Relaxed surfaces of MnIrO4 (Cmmm)

Miller indices refer to the conventional cell with roughly a = 6.2 Å, b = 6.3 Å, c = 3.0 Å. A slab's termination, or an adsorbate's site, needn't be the most stable one. Unless it was free, the lattice is the bulk crystal's, which may come from another functional.

A (010) slab (4 Ir, 4 Mn and 16 O atoms, net moment 8.5 μB), relaxed in r2SCAN:
24
Lattice="3.0636 0 0 0 6.2692 0 0 0 26.2504" pbc="T T F"
O 0 0 7.105
O 1.532 1.95 8.244
O 1.532 4.319 8.244
Ir 1.532 0 8.303
Mn 0 3.135 8.407
O 0 0 9.596
O 0 3.135 10.381
Mn 0 0 11.481
O 1.532 1.201 11.528
O 1.532 5.068 11.528
Ir 1.532 3.135 11.619
O 0 3.135 12.866
O 0 0 13.384
Ir 1.532 0 14.632
O 1.532 1.934 14.722
O 1.532 4.336 14.722
Mn 0 3.135 14.769
O 0 0 15.869
O 0 3.135 16.655
Mn 0 0 17.843
Ir 1.532 3.135 17.947
O 1.532 1.184 18.006
O 1.532 5.085 18.006
O 0 3.135 19.145

A (130) slab (6 Ir, 6 Mn and 24 O atoms, net moment 12.8 μB), relaxed in r2SCAN with the first 16 atoms held:
36
Lattice="3.0636 0 0 0 9.9145 0 0 0 26.8128" pbc="T T F"
O 1.532 9.074 11.132
O 0 4.566 11.316
Mn 0 7.936 11.512
O 0 1.392 11.708
O 1.532 6.798 11.892
Ir 1.532 4.963 12.505
O 1.532 3.128 13.118
O 0 8.534 13.302
Mn 0 1.99 13.498
O 0 5.36 13.695
O 1.532 0.852 13.878
Ir 1.532 8.931 14.491
O 1.532 7.096 15.104
O 0 2.588 15.288
Mn 0 5.958 15.484
O 0 9.329 15.681
O 1.532 0.976 7.017
O 0 6.535 7.345
Mn 0 0.062 7.556
O 1.532 8.737 7.836
Ir 1.532 6.924 8.47
O 1.532 5.02 8.954
O 0 0.52 9.368
Mn 0 3.949 9.458
O 1.532 2.755 9.698
O 0 7.294 9.712
Ir 1.532 1.001 10.517
O 1.532 4.84 15.835
Ir 1.532 3.009 16.511
O 1.532 1.23 17.292
O 0 6.611 17.258
Mn 0 0.059 17.521
O 0 3.489 17.627
O 1.532 8.872 18.145
Ir 1.532 6.995 18.471
O 0 6.974 19.648

A (131) slab (7 Ir, 7 Mn and 28 O atoms, net moment 14.8 μB), relaxed in r2SCAN:
42
Lattice="5.3923 0 0 -1.9038 6.713 0 0 0 25.3477" pbc="T T F"
O 1.811 3.145 7.137
O 4.346 2.59 7.579
Ir 2.655 1.546 7.733
O 1.155 0.395 7.812
Mn 1.856 4.79 7.825
O 1.979 6.703 8.054
O 3.466 4.892 8.789
Mn 0.076 0.061 9.238
O 0.629 4.502 9.196
Ir -0.939 3.344 9.341
O 2.859 2.228 9.509
O 0.194 1.867 9.875
O 1.588 0.036 10.477
O 2.401 6.403 10.823
Mn 1.725 1.879 11.034
Ir 0.791 5.257 11.015
O -0.803 4.106 11.197
O 1.907 3.755 11.515
O 3.309 1.912 12.135
O 0.644 1.56 12.515
Ir 4.433 0.427 12.674
Mn 3.481 3.783 12.674
O 0.926 6.007 12.833
O 3.653 5.655 13.212
O -0.337 3.812 13.832
O 2.373 3.461 14.151
Ir 0.779 2.31 14.333
Mn -0.155 5.688 14.313
O 4.561 1.164 14.524
O 1.886 0.818 14.871
O 1.376 5.7 15.473
O -1.289 5.339 15.839
Ir 2.509 4.223 16.007
Mn 3.397 0.793 16.11
O 0.941 3.065 16.152
O 3.496 2.675 16.559
O 4.984 0.864 17.293
O 2.318 0.459 17.536
Mn -0.286 2.777 17.523
Ir -1.085 6.021 17.615
O 2.616 4.977 17.769
O -0.241 4.422 18.211

A (311) slab (7 Ir, 7 Mn and 28 O atoms, net moment 14.3 μB), relaxed in r2SCAN:
42
Lattice="5.3923 0 0 1.9185 6.7205 0 0 0 25.3079" pbc="T T F"
O 0.852 1.49 7.045
O 3.746 1.074 7.684
Ir 0.951 3.184 7.736
Mn 5.327 0.055 7.793
O 3.329 5.725 7.868
O 6.144 5.179 7.987
O 4.613 3.372 8.538
O 2.151 3.03 9.161
Ir 4.56 5.24 9.21
Mn 3.666 1.801 9.288
O 5.271 0.801 9.523
O 2.615 0.385 9.913
O 3.041 5.233 10.513
O 5.757 4.813 10.685
Ir 0.986 0.411 11.049
Mn 1.924 3.78 10.967
O 3.515 2.649 11.082
O 0.851 2.32 11.535
O 4.75 0.414 12.168
O 2.077 0.095 12.599
Ir 4.604 2.32 12.654
O 1.738 4.545 12.709
Mn 5.563 5.68 12.654
O 4.457 4.226 13.14
O 2.964 2.32 13.773
O 5.693 1.991 14.226
Mn 1.891 0.86 14.341
Ir 2.829 4.229 14.259
O 5.369 6.547 14.623
O 2.692 6.128 14.795
O 6.593 4.255 15.395
O 3.936 3.839 15.785
Mn 5.541 2.839 16.02
O 1.664 1.61 16.147
Ir 6.565 6.12 16.098
O 4.594 1.268 16.77
O 4.982 6.181 17.321
O 2.405 5.635 17.44
Mn 3.881 4.584 17.515
Ir 2.864 1.456 17.572
O 5.461 3.566 17.624
O 2.963 3.15 18.263

A (120) slab (8 Ir, 8 Mn and 32 O atoms, net moment 17.2 μB), relaxed in r2SCAN with the first 20 atoms held:
48
Lattice="3.0636 0 0 0 14.024 0 0 0 27.2111" pbc="T T F"
O 1.532 13.701 11.372
O 0 1.969 11.627
Ir 1.532 5.616 11.91
Mn 0 12.628 11.91
O 0 9.264 12.193
O 1.532 11.556 12.447
O 1.532 3.886 12.776
O 0 6.178 13.031
Mn 0 2.814 13.314
Ir 1.532 9.826 13.314
O 0 13.474 13.597
O 1.532 1.741 13.851
O 1.532 8.096 14.18
O 0 10.387 14.435
Ir 1.532 0.011 14.718
Mn 0 7.023 14.718
O 0 3.659 15.001
O 1.532 5.951 15.255
O 1.532 12.305 15.585
O 0 0.573 15.839
O 1.532 0.887 7.039
Mn 0 0.06 7.703
O 0 10.648 7.985
O 1.532 12.899 8.162
O 1.532 5.101 8.441
Ir 1.532 11.192 9.043
Mn 0 4.272 9.094
O 0 0.798 9.428
O 1.532 3.069 9.547
O 1.532 9.375 9.791
O 0 11.737 10.219
Mn 0 8.386 10.441
Ir 1.532 1.417 10.505
O 0 4.975 10.836
O 1.532 7.236 10.849
Mn 0 11.267 16.118
Ir 1.532 4.239 16.157
O 0 7.824 16.415
O 1.532 10.169 16.698
O 1.532 2.58 17.169
O 0 4.842 17.212
Ir 1.532 8.45 17.512
Mn 0 1.467 17.572
O 0 12.144 17.799
O 1.532 0.478 18.358
O 0 8.74 18.652
Ir 1.532 12.695 18.951
O 0 12.826 20.122

A (421) slab (9 Ir, 9 Mn and 36 O atoms, net moment 20.2 μB), relaxed in r2SCAN with the first 18 atoms held:
54
Lattice="5.3923 0 0 0.1779 8.7733 0 0 0 25.4577" pbc="T T F"
Mn 0.171 6.525 10.985
O 1.738 5.423 11.324
O 4.744 1.255 11.494
Ir 4.604 3.225 11.623
O 4.464 5.196 11.752
O 2.077 1.028 11.922
Mn 3.822 8.699 12.261
O 5.39 7.598 12.599
O 3.003 3.43 12.77
Ir 2.863 5.4 12.898
O 2.723 7.371 13.027
O 0.336 3.203 13.197
Mn 1.904 2.101 13.536
O 3.472 0.999 13.874
O 1.262 5.605 14.045
Ir 1.123 7.575 14.173
O 0.805 0.772 14.302
O 3.988 5.377 14.472
O 4.497 3.45 7.322
O 1.884 7.48 7.356
O 4.505 7.2 7.793
Ir 4.652 5.166 7.872
Mn 0.492 8.383 7.966
O 1.998 3.34 8.195
Mn 3.498 2.274 8.41
O 5.074 1.168 8.731
O 3.099 5.622 8.946
O 2.437 0.792 9.024
Ir 2.913 7.56 8.98
O 0.425 5.424 9.337
Mn 1.938 4.282 9.71
O 1.174 7.833 10.021
O 3.451 3.266 10.122
Ir 0.929 1.062 10.327
O 0.802 3.026 10.499
O 3.991 7.637 10.634
Mn 0.168 4.247 14.773
O 1.723 3.168 15.162
O 4.89 7.801 15.277
Ir 4.659 0.986 15.543
O 4.472 2.934 15.597
O 2.224 7.515 15.694
Mn 3.769 6.551 16.079
O 5.309 5.37 16.41
O 3.062 1.223 16.706
O 2.666 5.167 16.797
Ir 2.917 3.22 16.856
O 0.431 0.777 16.971
Mn 2.143 8.545 17.358
O 3.692 7.492 17.576
Ir 1.069 5.467 17.847
O 1.379 3.618 18.041
O 4.009 3.283 18.249
O 1.219 7.204 18.38

A (310) slab (12 Ir, 12 Mn and 48 O atoms, net moment 26 μB), relaxed in r2SCAN:
72
Lattice="6.1272 0 0 0 9.9304 0 0 0 26.2174" pbc="T T F"
O 0 1.99 7.44
O 3.064 2.069 7.483
Mn 0 0.144 7.63
Ir 1.555 3.063 8.143
Ir 4.573 3.063 8.143
O 1.529 6.346 8.108
O 4.598 6.346 8.108
O 1.461 9.445 8.333
O 4.666 9.445 8.333
O 0 4.224 8.473
O 3.064 4.226 8.523
Mn 0 5.993 9.114
Mn 3.064 6.013 9.113
O 0 7.735 9.846
O 3.064 7.75 9.795
O 1.527 2.353 9.91
O 4.601 2.353 9.91
Ir 1.535 8.932 10.138
Ir 4.592 8.932 10.138
O 1.533 5.562 10.318
O 4.594 5.562 10.318
O 0 0.199 10.522
O 3.064 0.197 10.513
Mn 0 1.985 11.13
Mn 3.064 1.98 11.12
O 0 3.777 11.73
O 3.064 3.773 11.736
O 1.548 8.339 12.001
O 4.579 8.339 12.001
Ir 1.531 4.967 12.125
Ir 4.596 4.967 12.125
O 1.538 1.617 12.236
O 4.589 1.617 12.236
O 0 6.154 12.523
O 3.064 6.15 12.533
Mn 0 7.951 13.11
Mn 3.064 7.952 13.107
O 3.064 9.749 13.694
O 0 9.753 13.685
O 1.525 4.356 13.982
O 4.602 4.356 13.982
Ir 1.532 1.006 14.093
Ir 4.595 1.006 14.093
O 1.515 7.564 14.216
O 4.612 7.564 14.216
O 0 2.199 14.481
O 3.064 2.196 14.487
Mn 0 3.992 15.098
Mn 3.064 3.988 15.088
O 0 5.776 15.704
O 3.064 5.773 15.695
O 1.531 0.41 15.899
O 4.597 0.41 15.899
Ir 1.528 6.971 16.08
Ir 4.599 6.971 16.08
O 1.537 3.619 16.307
O 4.59 3.619 16.307
O 0 8.153 16.422
O 3.064 8.168 16.371
Mn 0 9.89 17.104
Mn 3.064 9.91 17.103
O 0 1.747 17.694
O 3.064 1.749 17.745
O 1.602 6.458 17.885
O 4.525 6.458 17.885
Ir 1.509 2.91 18.074
Ir 4.618 2.91 18.074
O 1.534 9.557 18.109
O 4.593 9.557 18.109
Mn 3.064 5.828 18.587
O 0 3.904 18.734
O 3.064 3.983 18.777

A (130) slab (12 Ir, 12 Mn and 48 O atoms, net moment 26.3 μB), relaxed in r2SCAN:
72
Lattice="6.1272 0 0 0 9.9145 0 0 0 26.2364" pbc="T T F"
O 4.595 1.001 7.289
O 1.532 0.902 7.585
Ir 4.595 2.774 7.691
O 3.083 6.466 7.976
O 6.108 6.466 7.976
Mn 0.076 9.841 8.122
Mn 2.988 9.841 8.122
O 3.159 3.675 8.204
O 6.032 3.675 8.204
O 1.532 8.607 8.289
O 4.595 8.743 8.376
Ir 1.532 6.872 9.095
Ir 4.595 6.92 9.087
O 1.532 5.103 9.841
O 4.595 5.158 9.898
O 3.069 0.63 9.956
O 6.122 0.63 9.956
Mn 0.006 3.985 10.133
Mn 3.058 3.985 10.133
O 0.006 7.395 10.272
O 3.057 7.395 10.272
O 1.532 2.811 10.429
O 4.595 2.836 10.535
Ir 1.532 1.022 11.147
Ir 4.595 1.009 11.159
O 4.595 9.082 11.747
O 1.532 9.096 11.753
O 0.011 4.515 11.967
O 3.053 4.515 11.967
Mn 0.001 7.932 12.075
Mn 3.063 7.932 12.075
O 0.004 1.424 12.34
O 3.06 1.424 12.34
O 1.532 6.783 12.44
O 4.595 6.778 12.434
Ir 1.532 4.968 13.128
Ir 4.595 4.959 13.108
O 1.532 3.148 13.803
O 4.595 3.143 13.796
O 3.068 8.502 13.896
O 6.123 8.502 13.896
Mn 3.064 1.994 14.161
Mn 6.126 1.994 14.161
O 3.074 5.411 14.27
O 6.116 5.411 14.27
O 1.532 0.844 14.49
O 4.595 0.831 14.483
Ir 1.532 8.917 15.077
Ir 4.595 8.904 15.089
O 1.532 7.09 15.701
O 4.595 7.116 15.808
O 3.07 2.532 15.965
O 6.121 2.532 15.965
Mn 3.069 5.942 16.104
Mn 6.121 5.942 16.104
O 1.532 4.769 16.339
O 0.005 9.297 16.28
O 3.058 9.297 16.28
O 4.595 4.823 16.395
Ir 1.532 3.007 17.15
Ir 4.595 3.055 17.141
O 1.532 1.184 17.86
O 4.595 1.319 17.948
O 0.095 6.251 18.032
O 2.968 6.251 18.032
Mn 3.139 0.085 18.114
Mn 6.052 0.085 18.114
O 0.019 3.46 18.26
O 3.044 3.46 18.26
Ir 1.532 7.152 18.546
O 4.595 9.024 18.652
O 1.532 8.925 18.948
